Relaxed structures from a DFT study of Te on S's site in free-standing monolayer 1T-SnS2

They can include metastable forms and reference structures, such as a clean host or a free molecule. Learned potentials proposed many of the starting structures, and made any amorphous part.

A slab (S71Sn36Te, charge +2), relaxed in r2SCAN+rVV10:
108
Lattice="21.931 0 0 -10.9655 18.9928 0 0 0 19" pbc="T T F"
S 0.025 4.18 7.61
S 3.761 4.243 7.618
S 18.219 4.196 7.585
S 14.485 4.257 7.593
S -1.826 7.413 7.601
S 16.413 7.399 7.636
S 1.848 7.392 7.656
S 5.501 7.393 7.706
S 9.128 7.377 7.727
S 12.757 7.398 7.689
S 7.305 10.546 7.737
S 10.956 10.547 7.728
S -3.66 10.587 7.695
S 0.011 10.588 7.707
S 3.661 10.568 7.734
S 14.609 10.566 7.712
S 5.451 1.041 7.842
S 9.14 1.044 7.839
S 12.834 1.039 7.842
S 7.321 4.199 7.767
S 10.934 4.199 7.76
S -5.485 13.75 7.781
S 5.48 13.734 7.795
S 9.135 13.688 7.762
S 12.794 13.723 7.775
S -1.821 13.755 7.786
S 1.842 13.757 7.8
S -3.659 16.898 7.84
S 0.019 16.899 7.848
S 1.717 1.02 7.903
S 16.606 1.05 7.942
S 20.142 0.976 7.883
S -7.329 16.904 7.853
S 3.693 16.921 7.875
S 7.314 16.89 7.86
S 10.97 16.886 7.862
Sn -1.871 3.251 8.963
Sn 1.982 3.254 8.967
Sn 16.252 3.286 8.953
Sn -3.671 6.396 9.049
Sn -0.002 6.38 9.067
Sn 3.675 6.367 9.137
Sn 14.581 6.377 9.121
Sn -5.487 9.524 9.145
Sn -1.829 9.528 9.129
Sn 5.521 3.164 9.24
Sn 12.736 3.166 9.233
Sn 7.313 6.332 9.203
Sn 10.947 6.335 9.194
Sn 1.826 9.519 9.165
Sn 5.479 9.495 9.198
Sn 9.132 9.485 9.203
Sn 12.786 9.498 9.181
Sn 7.296 12.622 9.234
Sn 10.974 12.62 9.226
Sn -7.304 12.654 9.222
Sn -3.653 12.676 9.222
Sn 0.003 12.679 9.234
Sn 3.653 12.66 9.245
Sn 9.131 3.164 9.27
Sn 9.138 15.713 9.267
Sn -5.479 15.824 9.298
Sn -1.823 15.831 9.302
Sn 1.835 15.833 9.316
Sn 5.49 15.797 9.319
Sn 12.802 15.777 9.298
Sn -7.311 18.975 9.345
Sn -3.651 18.984 9.315
Sn 0.004 18.987 9.317
Sn 14.636 -0.001 9.366
Sn 7.402 18.878 9.432
Sn 10.942 18.868 9.436
S 1.769 5.21 10.536
S 16.491 5.222 10.523
S -1.854 5.283 10.477
S 12.823 5.292 10.637
S -3.655 8.423 10.578
S -0.016 8.415 10.589
S 3.62 8.411 10.64
S 14.646 8.417 10.621
S 3.542 2.175 10.682
S 14.701 2.203 10.673
S 5.438 5.281 10.651
S 9.133 5.289 10.693
S 7.296 8.425 10.668
S 10.973 8.428 10.659
S -5.476 11.581 10.666
S -1.83 11.579 10.663
S 1.819 11.583 10.684
S 5.467 11.565 10.697
S 9.137 11.57 10.686
S 12.809 11.565 10.68
S -7.303 14.738 10.744
S 7.304 14.692 10.744
S 10.978 14.692 10.734
S -3.654 14.754 10.744
S 7.289 2.125 10.755
S 10.974 2.129 10.753
S 0.003 14.758 10.753
S 3.66 14.757 10.764
S 9.143 17.696 10.847
S -9.118 17.896 10.83
S -5.484 17.942 10.79
S -1.824 17.94 10.783
S 1.839 17.952 10.802
S 5.514 17.952 10.836
S 18.913 2.025 10.978
Te -0.578 1.993 11.415

A slab (S71Sn36Te), relaxed in r2SCAN+rVV10:
108
Lattice="21.931 0 0 -10.9655 18.9928 0 0 0 19" pbc="T T F"
S 9.132 1.052 7.719
S 12.803 1.052 7.725
S 7.299 4.217 7.736
S 10.967 4.218 7.71
S 14.633 4.215 7.741
S 5.473 7.381 7.74
S 9.134 7.384 7.711
S 12.799 7.383 7.712
S 16.459 7.378 7.741
S -3.649 10.547 7.723
S 0 10.543 7.736
S 3.65 10.549 7.727
S 7.308 10.555 7.717
S 10.965 10.557 7.715
S 14.623 10.553 7.713
S -5.485 13.724 7.723
S -1.827 13.717 7.714
S 1.829 13.718 7.719
S 5.484 13.725 7.733
S 9.138 13.729 7.749
S 12.79 13.728 7.744
S -3.664 16.886 7.732
S 0.002 16.882 7.715
S 3.666 16.887 7.743
S 5.458 1.054 7.783
S 16.473 1.053 7.794
S 3.63 4.209 7.829
S 18.301 4.206 7.835
S -1.815 7.367 7.787
S 1.816 7.369 7.786
S -7.323 16.903 7.788
S 7.32 16.902 7.798
S 10.964 16.909 7.84
S 1.795 1.072 7.923
S 20.133 1.071 7.93
S -0.002 4.186 7.923
Sn 7.314 -0.001 9.205
Sn 10.966 -0.001 9.18
Sn 14.617 -0.001 9.216
Sn 5.504 3.167 9.242
Sn 9.144 3.165 9.182
Sn 12.787 3.164 9.187
Sn 7.316 6.334 9.194
Sn 10.966 6.331 9.174
Sn 14.616 6.334 9.197
Sn -3.667 6.351 9.249
Sn 3.669 6.352 9.247
Sn -5.485 9.503 9.187
Sn -1.829 9.501 9.211
Sn 1.829 9.502 9.211
Sn 5.485 9.503 9.19
Sn 9.139 9.495 9.177
Sn 12.792 9.495 9.175
Sn -7.306 12.656 9.188
Sn -3.654 12.662 9.181
Sn 0 12.664 9.184
Sn 3.654 12.663 9.188
Sn 7.306 12.656 9.196
Sn 10.965 12.655 9.201
Sn -5.48 15.824 9.209
Sn -1.826 15.827 9.18
Sn 1.827 15.827 9.186
Sn 5.48 15.823 9.222
Sn 16.425 3.167 9.251
Sn 0.002 6.341 9.3
Sn 9.127 15.807 9.258
Sn 12.803 15.805 9.252
Sn -7.303 18.989 9.3
Sn 7.303 18.989 9.311
Sn 1.871 3.193 9.388
Sn 20.058 3.192 9.397
Sn 10.967 18.941 9.398
S 10.964 2.109 10.647
S 9.149 5.278 10.647
S 12.782 5.279 10.649
S 10.966 8.44 10.639
S 14.613 8.449 10.649
S -5.481 11.607 10.649
S -0.002 14.773 10.648
S 7.35 2.109 10.675
S 14.579 2.11 10.683
S 5.514 5.293 10.692
S 16.418 5.294 10.696
S 7.319 8.448 10.65
S -3.674 8.478 10.681
S 0 8.48 10.706
S 3.673 8.477 10.682
S -1.829 11.62 10.656
S 1.826 11.619 10.659
S 5.48 11.606 10.656
S 9.136 11.593 10.655
S 12.797 11.594 10.651
S -7.287 14.738 10.682
S 7.288 14.736 10.691
S 10.967 14.735 10.702
S -3.644 14.766 10.654
S 3.642 14.765 10.663
S -5.448 17.92 10.703
S -1.817 17.933 10.652
S 1.814 17.933 10.658
S 5.449 17.92 10.715
S 3.751 2.111 10.775
S 18.18 2.112 10.784
S -1.873 5.361 10.78
S 1.876 5.36 10.777
S -9.087 17.855 10.782
S 9.091 17.855 10.788
Te 0.003 2.115 11.29

A slab (S71Sn36Te, charge +1, net moment 1 μB), relaxed in r2SCAN+rVV10:
108
Lattice="21.931 0 0 -10.9655 18.9928 0 0 0 19" pbc="T T F"
S 3.717 4.254 7.699
S 1.774 1.035 7.827
S 5.467 1.056 7.796
S 9.141 1.056 7.813
S 12.806 1.053 7.841
S -0.04 4.188 7.81
S 7.327 4.221 7.783
S 10.97 4.216 7.811
S 14.617 4.212 7.823
S 18.263 4.209 7.829
S -1.833 7.382 7.775
S 1.823 7.377 7.783
S 5.494 7.4 7.778
S 9.14 7.386 7.794
S 12.786 7.379 7.796
S 16.433 7.382 7.782
S 10.957 10.548 7.796
S 14.611 10.546 7.775
S -3.657 10.553 7.768
S 0.005 10.555 7.784
S 3.658 10.556 7.804
S 7.31 10.557 7.806
S -5.484 13.718 7.772
S -1.82 13.724 7.787
S 1.837 13.728 7.815
S 5.487 13.729 7.836
S 9.13 13.718 7.822
S 12.783 13.707 7.786
S -7.319 16.883 7.787
S -3.654 16.889 7.792
S 0.011 16.889 7.818
S 10.951 16.881 7.841
S 16.471 1.054 7.882
S 20.128 1.063 7.938
S 3.67 16.893 7.854
S 7.319 16.901 7.879
Sn 1.928 3.228 9.074
Sn 5.519 3.167 9.232
Sn -0.017 6.354 9.249
Sn 3.675 6.366 9.224
Sn -5.489 9.507 9.238
Sn -1.834 9.509 9.238
Sn -7.305 12.651 9.241
Sn -3.655 12.663 9.238
Sn -5.477 15.817 9.246
Sn 14.617 -0.002 9.33
Sn 9.147 3.164 9.273
Sn 12.785 3.167 9.295
Sn 16.417 3.177 9.312
Sn 20.045 3.215 9.326
Sn 7.32 6.336 9.253
Sn 10.964 6.332 9.27
Sn 14.607 6.338 9.271
Sn 18.25 6.363 9.253
Sn 1.823 9.51 9.255
Sn 5.486 9.506 9.266
Sn 9.138 9.494 9.268
Sn 12.79 9.494 9.256
Sn 10.965 12.646 9.271
Sn -0.001 12.668 9.261
Sn 3.652 12.666 9.286
Sn 7.307 12.654 9.291
Sn -1.825 15.825 9.265
Sn 1.827 15.828 9.299
Sn 5.479 15.823 9.327
Sn 9.131 15.794 9.314
Sn 12.806 15.787 9.261
Sn -7.304 18.967 9.265
Sn -3.647 18.983 9.267
Sn 0.002 18.989 9.293
Sn 10.976 18.916 9.353
Sn 7.305 18.987 9.378
S 3.595 2.134 10.683
S 7.29 2.11 10.731
S 1.819 5.223 10.671
S -1.855 5.341 10.736
S 5.459 5.265 10.695
S 9.124 5.274 10.733
S 12.786 5.283 10.746
S 16.445 5.297 10.744
S -0.001 8.442 10.715
S 3.643 8.427 10.722
S 7.3 8.431 10.729
S 10.964 8.44 10.731
S -3.661 8.464 10.71
S 14.623 8.45 10.721
S -5.479 11.607 10.706
S -1.832 11.605 10.712
S 1.819 11.601 10.735
S 9.138 11.594 10.744
S 12.802 11.602 10.722
S -7.294 14.753 10.716
S -3.659 14.768 10.716
S -0.01 14.766 10.742
S 10.98 14.752 10.748
S -5.483 17.937 10.727
S -1.836 17.933 10.742
S 10.952 2.11 10.757
S 14.608 2.119 10.785
S 18.259 2.128 10.825
S 5.474 11.594 10.751
S 3.646 14.763 10.772
S 7.308 14.751 10.782
S -9.094 17.875 10.753
S 1.816 17.934 10.775
S 5.473 17.931 10.812
S 9.135 17.898 10.829
Te -0.027 2.097 11.301

A slab (S71Sn36Te, charge +1, net moment 1 μB), relaxed in r2SCAN+rVV10:
108
Lattice="21.931 0 0 -10.9655 18.9928 0 0 0 19" pbc="T T F"
S 10.977 16.833 7.729
S 5.477 1.064 7.841
S 9.13 1.058 7.821
S 12.778 1.057 7.791
S 16.436 1.057 7.754
S 20.111 1.074 7.759
S 7.32 4.235 7.835
S 10.962 4.232 7.816
S 14.604 4.237 7.787
S 18.258 4.251 7.771
S 5.492 7.394 7.849
S 9.142 7.393 7.839
S 12.792 7.395 7.826
S 16.45 7.398 7.827
S 3.65 10.542 7.848
S 7.313 10.545 7.83
S 10.969 10.547 7.826
S 14.626 10.553 7.838
S -5.486 13.721 7.85
S -1.835 13.708 7.849
S 1.816 13.703 7.832
S 5.476 13.702 7.806
S 9.137 13.693 7.787
S 12.802 13.707 7.811
S -7.321 16.905 7.846
S -3.667 16.883 7.84
S -0.014 16.875 7.819
S 3.64 16.872 7.786
S 7.304 16.875 7.757
S 1.824 1.114 7.869
S 0.036 4.194 7.905
S 3.66 4.231 7.873
S -1.811 7.366 7.878
S 1.827 7.377 7.875
S -3.649 10.543 7.863
S -0.004 10.536 7.867
Sn 10.947 18.902 9.125
Sn 16.408 3.164 9.227
Sn 20.026 3.183 9.203
Sn 5.465 15.819 9.245
Sn 9.115 15.796 9.217
Sn 3.637 18.986 9.238
Sn 7.278 18.98 9.212
Sn 3.672 0.015 9.322
Sn 7.318 0.003 9.3
Sn 5.526 3.179 9.309
Sn 9.152 3.168 9.292
Sn 12.783 3.164 9.265
Sn 7.328 6.343 9.316
Sn 10.97 6.336 9.3
Sn 14.612 6.337 9.283
Sn 18.255 6.347 9.292
Sn 3.688 6.361 9.328
Sn -5.486 9.502 9.313
Sn -1.825 9.499 9.342
Sn 1.832 9.502 9.334
Sn 5.491 9.509 9.312
Sn 9.143 9.5 9.305
Sn 12.794 9.498 9.301
Sn -7.308 12.657 9.303
Sn -3.653 12.663 9.322
Sn -0.003 12.661 9.32
Sn 3.649 12.661 9.296
Sn 7.304 12.656 9.278
Sn 10.966 12.653 9.277
Sn -5.477 15.829 9.314
Sn -1.829 15.826 9.305
Sn 1.818 15.823 9.279
Sn 12.799 15.801 9.264
Sn -0.004 18.99 9.276
Sn 1.903 3.206 9.393
Sn 0.016 6.336 9.36
S 10.979 2.107 10.746
S 14.621 2.101 10.712
S 18.245 2.103 10.68
S 12.805 5.267 10.749
S 16.451 5.253 10.73
S 3.66 14.784 10.742
S 7.31 14.791 10.718
S 10.951 14.799 10.713
S 1.835 17.941 10.732
S 5.485 17.94 10.699
S 9.142 17.943 10.659
S -9.199 17.985 10.733
S 3.731 2.114 10.804
S 7.338 2.11 10.768
S -1.827 5.22 10.78
S 1.871 5.326 10.829
S 5.506 5.284 10.785
S 9.154 5.275 10.769
S -3.659 8.424 10.789
S -0.001 8.44 10.813
S 10.974 8.447 10.769
S 14.623 8.436 10.766
S 3.672 8.463 10.795
S 7.321 8.455 10.779
S -5.488 11.61 10.784
S -1.83 11.61 10.796
S 1.831 11.615 10.785
S 5.489 11.626 10.766
S 9.141 11.627 10.753
S 12.789 11.619 10.761
S -7.329 14.79 10.768
S -3.658 14.777 10.781
S 0.002 14.779 10.769
S -5.487 17.94 10.778
S -1.824 17.94 10.761
Te -0.008 2.115 11.271

A slab (S71Sn36Te, charge +2), relaxed in HSE06:
108
Lattice="21.9573 0 0 -10.9787 19.0156 0 0 0 19" pbc="T T F"
S 0.017 4.179 7.626
S 18.243 4.205 7.591
S 3.767 4.258 7.597
S 14.498 4.277 7.57
S -1.83 7.414 7.612
S 16.437 7.406 7.642
S 7.329 4.214 7.737
S 10.948 4.216 7.732
S 1.844 7.394 7.653
S 5.506 7.406 7.69
S 9.14 7.394 7.712
S 12.773 7.415 7.683
S -3.666 10.589 7.687
S 0.007 10.589 7.69
S 3.663 10.575 7.712
S 7.316 10.561 7.721
S 10.971 10.564 7.722
S 14.628 10.575 7.708
S 9.149 13.71 7.75
S -1.826 13.762 7.746
S 5.452 1.048 7.808
S 12.852 1.049 7.8
S 9.149 1.053 7.791
S 12.808 13.741 7.764
S -5.496 13.761 7.754
S 1.844 13.769 7.759
S 5.489 13.75 7.766
S -7.345 16.928 7.83
S -3.668 16.918 7.792
S 0.02 16.92 7.793
S 3.704 16.947 7.836
S 7.329 16.915 7.843
S 1.709 1.029 7.91
S 20.172 0.981 7.893
S 16.636 1.065 7.935
S 10.983 16.917 7.864
Sn 2.001 3.264 8.943
Sn 16.254 3.299 8.919
Sn 20.074 3.252 8.961
Sn -3.675 6.401 9.048
Sn -0.003 6.383 9.062
Sn 3.684 6.379 9.113
Sn 14.595 6.391 9.103
Sn -5.494 9.536 9.131
Sn -1.831 9.539 9.112
Sn 1.828 9.531 9.135
Sn 5.535 3.169 9.198
Sn 9.141 3.17 9.218
Sn 12.743 3.172 9.188
Sn 7.324 6.345 9.168
Sn 10.958 6.348 9.164
Sn 5.486 9.51 9.164
Sn 9.143 9.501 9.177
Sn 12.8 9.514 9.164
Sn 7.304 12.64 9.199
Sn 10.988 12.639 9.203
Sn -7.313 12.671 9.193
Sn -3.657 12.692 9.18
Sn 0.003 12.695 9.182
Sn 3.657 12.677 9.195
Sn 9.149 15.734 9.243
Sn -5.484 15.844 9.245
Sn -1.825 15.851 9.231
Sn 1.836 15.854 9.249
Sn -3.653 19.008 9.25
Sn 0.002 19.011 9.247
Sn 14.651 0.002 9.314
Sn 5.495 15.817 9.273
Sn 12.818 15.799 9.271
Sn -7.315 19.001 9.308
Sn 7.415 18.896 9.41
Sn 10.954 18.893 9.443
S 1.782 5.213 10.503
S 16.5 5.221 10.49
S -1.855 5.281 10.46
S 3.571 2.181 10.631
S 14.699 2.205 10.613
S 5.451 5.287 10.6
S 9.143 5.292 10.639
S 12.832 5.294 10.59
S -3.659 8.437 10.552
S -0.013 8.43 10.556
S 3.627 8.427 10.595
S 7.303 8.438 10.621
S 10.982 8.44 10.62
S 14.66 8.431 10.591
S -5.479 11.603 10.623
S -1.829 11.604 10.61
S 1.82 11.606 10.624
S 5.468 11.586 10.642
S 9.144 11.589 10.642
S 12.825 11.586 10.642
S 7.306 2.124 10.685
S 10.981 2.126 10.681
S 7.304 14.711 10.692
S 10.992 14.713 10.694
S -7.303 14.761 10.691
S -3.652 14.779 10.672
S 0.002 14.783 10.673
S 3.657 14.78 10.692
S -5.479 17.964 10.722
S -1.824 17.96 10.697
S 1.834 17.973 10.723
S 9.146 17.712 10.819
S -9.116 17.917 10.794
S 5.512 17.974 10.779
S 18.958 2.018 10.957
Te -0.59 1.964 11.43

A slab (S71Sn36Te, charge -1, net moment 1 μB), relaxed in r2SCAN+rVV10:
108
Lattice="21.931 0 0 -10.9655 18.9928 0 0 0 19" pbc="T T F"
S 12.795 1.046 7.741
S 9.132 1.054 7.748
S 10.958 4.225 7.743
S 9.137 7.375 7.745
S 12.798 7.384 7.749
S -3.647 10.554 7.746
S -0.011 10.55 7.743
S 3.661 10.553 7.735
S 7.306 10.554 7.737
S 10.975 10.559 7.748
S 14.614 10.556 7.747
S -1.833 13.71 7.735
S 1.826 13.717 7.729
S 5.483 13.71 7.735
S 0.003 16.889 7.734
S 3.65 16.89 7.742
S 5.464 1.043 7.796
S 16.464 1.053 7.786
S 3.632 4.216 7.827
S 7.312 4.223 7.761
S 14.635 4.225 7.76
S 18.284 4.216 7.828
S -1.819 7.373 7.789
S 1.818 7.362 7.785
S 5.481 7.38 7.757
S 16.453 7.372 7.763
S -5.485 13.722 7.752
S 9.143 13.721 7.759
S 12.791 13.713 7.765
S -7.309 16.904 7.797
S -3.672 16.89 7.756
S 7.326 16.901 7.784
S 10.957 16.904 7.829
S 1.807 1.066 7.908
S 20.129 1.051 7.897
S 0.013 4.202 7.897
Sn 7.312 0 9.232
Sn 10.965 -0.001 9.205
Sn 9.143 3.164 9.216
Sn 12.789 3.163 9.213
Sn 7.316 6.333 9.223
Sn 10.967 6.331 9.213
Sn 14.62 6.332 9.226
Sn -5.483 9.501 9.217
Sn -1.828 9.498 9.224
Sn 1.829 9.5 9.214
Sn 5.486 9.503 9.208
Sn 9.14 9.495 9.21
Sn 12.794 9.495 9.215
Sn -7.307 12.657 9.221
Sn -3.655 12.661 9.209
Sn 0 12.662 9.198
Sn 3.654 12.662 9.196
Sn 7.307 12.657 9.208
Sn 10.965 12.657 9.228
Sn -5.483 15.825 9.234
Sn -1.828 15.827 9.205
Sn 1.827 15.826 9.197
Sn 5.48 15.823 9.215
Sn 3.652 18.99 9.22
Sn 5.502 3.166 9.26
Sn 16.429 3.163 9.255
Sn -3.662 6.348 9.259
Sn 0.002 6.338 9.292
Sn 3.668 6.352 9.256
Sn -9.13 15.81 9.26
Sn 9.126 15.809 9.255
Sn -7.305 18.99 9.305
Sn 7.306 18.989 9.288
Sn 1.867 3.193 9.367
Sn 20.062 3.188 9.375
Sn 10.965 18.943 9.373
S 7.352 2.105 10.704
S 10.96 2.101 10.678
S 14.594 2.1 10.697
S 5.508 5.302 10.712
S 9.146 5.277 10.683
S 12.788 5.284 10.684
S 16.428 5.286 10.712
S 7.308 8.443 10.679
S 10.973 8.436 10.68
S 14.61 8.44 10.686
S -3.66 8.468 10.701
S -0.003 8.469 10.71
S 3.679 8.471 10.694
S -5.478 11.615 10.683
S -1.825 11.617 10.676
S 1.83 11.625 10.669
S 5.479 11.609 10.67
S 9.134 11.606 10.681
S 12.795 11.598 10.687
S -7.285 14.74 10.707
S 7.296 14.737 10.694
S 10.954 14.739 10.715
S -3.651 14.761 10.683
S 0.009 14.767 10.667
S 3.64 14.76 10.669
S -5.456 17.923 10.723
S -1.816 17.94 10.68
S 1.82 17.93 10.673
S 5.458 17.927 10.707
S 3.732 2.107 10.779
S 18.176 2.093 10.775
S -1.862 5.369 10.777
S 1.871 5.355 10.771
S -9.093 17.872 10.781
S 9.089 17.861 10.772
Te 0.018 2.101 11.271

A slab (S71Sn36Te, charge -2), relaxed in r2SCAN+rVV10:
108
Lattice="21.931 0 0 -10.9655 18.9928 0 0 0 19" pbc="T T F"
S 9.135 1.049 7.743
S 12.797 1.031 7.742
S 7.323 4.225 7.746
S 10.954 4.224 7.729
S 5.48 7.379 7.74
S 9.138 7.362 7.72
S 12.803 7.38 7.731
S -3.633 10.56 7.739
S -0.018 10.557 7.743
S 3.666 10.561 7.726
S 7.295 10.56 7.715
S 10.986 10.563 7.722
S 14.611 10.559 7.729
S -5.48 13.721 7.743
S -1.829 13.7 7.735
S 1.827 13.718 7.731
S 5.48 13.703 7.729
S 9.142 13.722 7.744
S 12.794 13.703 7.748
S 0.014 16.891 7.736
S 3.642 16.894 7.746
S 5.463 1.029 7.789
S 16.466 1.05 7.796
S 3.621 4.218 7.823
S 14.649 4.224 7.759
S 18.278 4.218 7.835
S -1.816 7.372 7.792
S 1.815 7.352 7.782
S 16.458 7.358 7.757
S -7.298 16.911 7.79
S -3.675 16.893 7.752
S 7.333 16.909 7.788
S 10.948 16.912 7.826
S 20.127 1.035 7.906
S 1.805 1.067 7.916
S 0.027 4.207 7.904
Sn 7.313 -0.001 9.227
Sn 9.146 3.163 9.206
Sn 12.791 3.162 9.21
Sn 7.317 6.332 9.205
Sn 10.969 6.329 9.194
Sn 14.622 6.33 9.22
Sn 3.669 6.35 9.246
Sn -5.481 9.499 9.208
Sn -1.826 9.498 9.224
Sn 1.831 9.499 9.215
Sn 5.487 9.501 9.192
Sn 9.141 9.494 9.186
Sn 12.796 9.493 9.194
Sn -7.305 12.655 9.206
Sn -3.653 12.661 9.205
Sn 0.002 12.662 9.203
Sn 3.656 12.661 9.194
Sn 7.307 12.655 9.195
Sn 10.967 12.654 9.208
Sn -5.481 15.824 9.228
Sn -1.827 15.826 9.208
Sn 1.828 15.825 9.205
Sn 5.482 15.822 9.22
Sn 0.001 18.991 9.206
Sn 3.654 18.989 9.228
Sn 5.504 3.165 9.252
Sn 16.433 3.161 9.266
Sn -3.659 6.345 9.264
Sn 0.003 6.337 9.298
Sn -9.128 15.808 9.254
Sn 9.127 15.804 9.251
Sn -7.306 18.989 9.305
Sn 7.306 18.986 9.303
Sn 1.871 3.194 9.38
Sn 20.066 3.186 9.391
Sn 10.961 18.94 9.381
S 7.364 2.101 10.698
S 10.952 2.098 10.676
S 14.6 2.097 10.704
S 5.514 5.315 10.703
S 9.148 5.28 10.667
S 12.786 5.296 10.676
S 16.424 5.289 10.716
S 7.306 8.438 10.661
S 10.982 8.431 10.659
S 14.599 8.436 10.675
S -3.654 8.466 10.702
S -0.009 8.466 10.714
S 3.696 8.465 10.688
S -5.479 11.623 10.675
S -1.826 11.617 10.678
S 1.835 11.634 10.673
S 5.484 11.604 10.661
S 9.138 11.61 10.663
S 12.795 11.594 10.668
S -7.275 14.729 10.699
S 7.309 14.723 10.693
S 10.947 14.724 10.706
S -3.661 14.755 10.683
S 0.017 14.761 10.674
S 3.634 14.751 10.676
S -5.454 17.921 10.72
S 1.818 17.93 10.68
S 5.456 17.933 10.719
S -1.816 17.951 10.683
S 3.734 2.1 10.783
S 18.163 2.082 10.793
S -1.859 5.388 10.791
S 1.879 5.361 10.776
S -9.09 17.874 10.784
S 9.09 17.851 10.78
Te 0.038 2.089 11.285

A slab (S71Sn36Te, charge -2, net moment 2 μB), relaxed in r2SCAN+rVV10:
108
Lattice="21.931 0 0 -10.9655 18.9928 0 0 0 19" pbc="T T F"
S 9.139 1.05 7.731
S 12.79 1.05 7.729
S 10.965 4.219 7.726
S 9.126 7.378 7.73
S 12.804 7.379 7.731
S -0.001 10.544 7.732
S -3.652 10.556 7.729
S 3.652 10.555 7.726
S 7.31 10.551 7.723
S 10.966 10.564 7.73
S 14.621 10.552 7.726
S -5.478 13.718 7.731
S -1.837 13.712 7.715
S 1.835 13.712 7.713
S 5.477 13.717 7.726
S -3.663 16.886 7.735
S -0.001 16.892 7.715
S 3.661 16.886 7.731
S 5.455 1.048 7.792
S 16.475 1.049 7.788
S 3.637 4.209 7.833
S 7.3 4.225 7.754
S 14.63 4.226 7.753
S 18.294 4.21 7.832
S -1.809 7.365 7.789
S 1.808 7.364 7.788
S 5.482 7.373 7.751
S 16.448 7.374 7.753
S 9.148 13.723 7.75
S 12.783 13.723 7.753
S -7.318 16.91 7.791
S 7.318 16.909 7.786
S 10.966 16.903 7.831
S 1.817 1.061 7.911
S 20.115 1.062 7.908
S 0 4.207 7.91
Sn 7.313 -0.001 9.218
Sn 10.965 -0.001 9.188
Sn 14.618 -0.002 9.214
Sn 9.143 3.163 9.203
Sn 12.787 3.163 9.202
Sn 7.313 6.332 9.215
Sn 10.965 6.331 9.197
Sn 14.617 6.332 9.216
Sn -5.484 9.502 9.202
Sn -1.828 9.499 9.215
Sn 1.828 9.499 9.212
Sn 5.484 9.501 9.199
Sn 9.138 9.496 9.196
Sn 12.792 9.496 9.197
Sn -7.307 12.658 9.203
Sn -3.655 12.662 9.189
Sn 0 12.662 9.184
Sn 3.654 12.662 9.185
Sn 7.306 12.658 9.199
Sn 10.965 12.658 9.215
Sn -5.481 15.825 9.217
Sn -1.827 15.827 9.186
Sn 1.827 15.827 9.183
Sn 5.48 15.824 9.212
Sn 5.502 3.163 9.262
Sn 16.428 3.163 9.259
Sn -3.664 6.349 9.261
Sn 0 6.337 9.304
Sn 3.663 6.349 9.26
Sn -9.127 15.811 9.26
Sn 9.126 15.811 9.257
Sn -7.305 18.989 9.307
Sn 7.305 18.989 9.302
Sn 1.868 3.189 9.384
Sn 20.061 3.189 9.384
Sn 10.966 18.944 9.383
S 7.351 2.107 10.698
S 10.966 2.097 10.666
S 14.58 2.106 10.695
S 5.518 5.297 10.713
S 9.14 5.282 10.672
S 12.79 5.281 10.672
S 16.413 5.295 10.713
S 7.317 8.441 10.67
S 10.965 8.441 10.666
S 14.613 8.441 10.672
S -3.672 8.478 10.696
S 0.001 8.472 10.711
S 3.672 8.479 10.694
S -5.472 11.612 10.666
S -1.834 11.624 10.663
S 1.835 11.624 10.661
S 5.471 11.613 10.662
S 9.141 11.601 10.67
S 12.788 11.601 10.672
S -7.288 14.739 10.697
S 7.287 14.739 10.693
S 10.964 14.731 10.712
S -3.643 14.757 10.665
S 0 14.772 10.652
S 3.643 14.756 10.66
S -5.456 17.921 10.715
S -1.808 17.934 10.665
S 1.809 17.934 10.662
S 5.456 17.921 10.71
S 3.751 2.095 10.789
S 18.178 2.094 10.786
S -1.863 5.367 10.788
S 1.863 5.367 10.787
S -9.078 17.86 10.788
S 9.076 17.86 10.785
Te -0.001 2.11 11.287
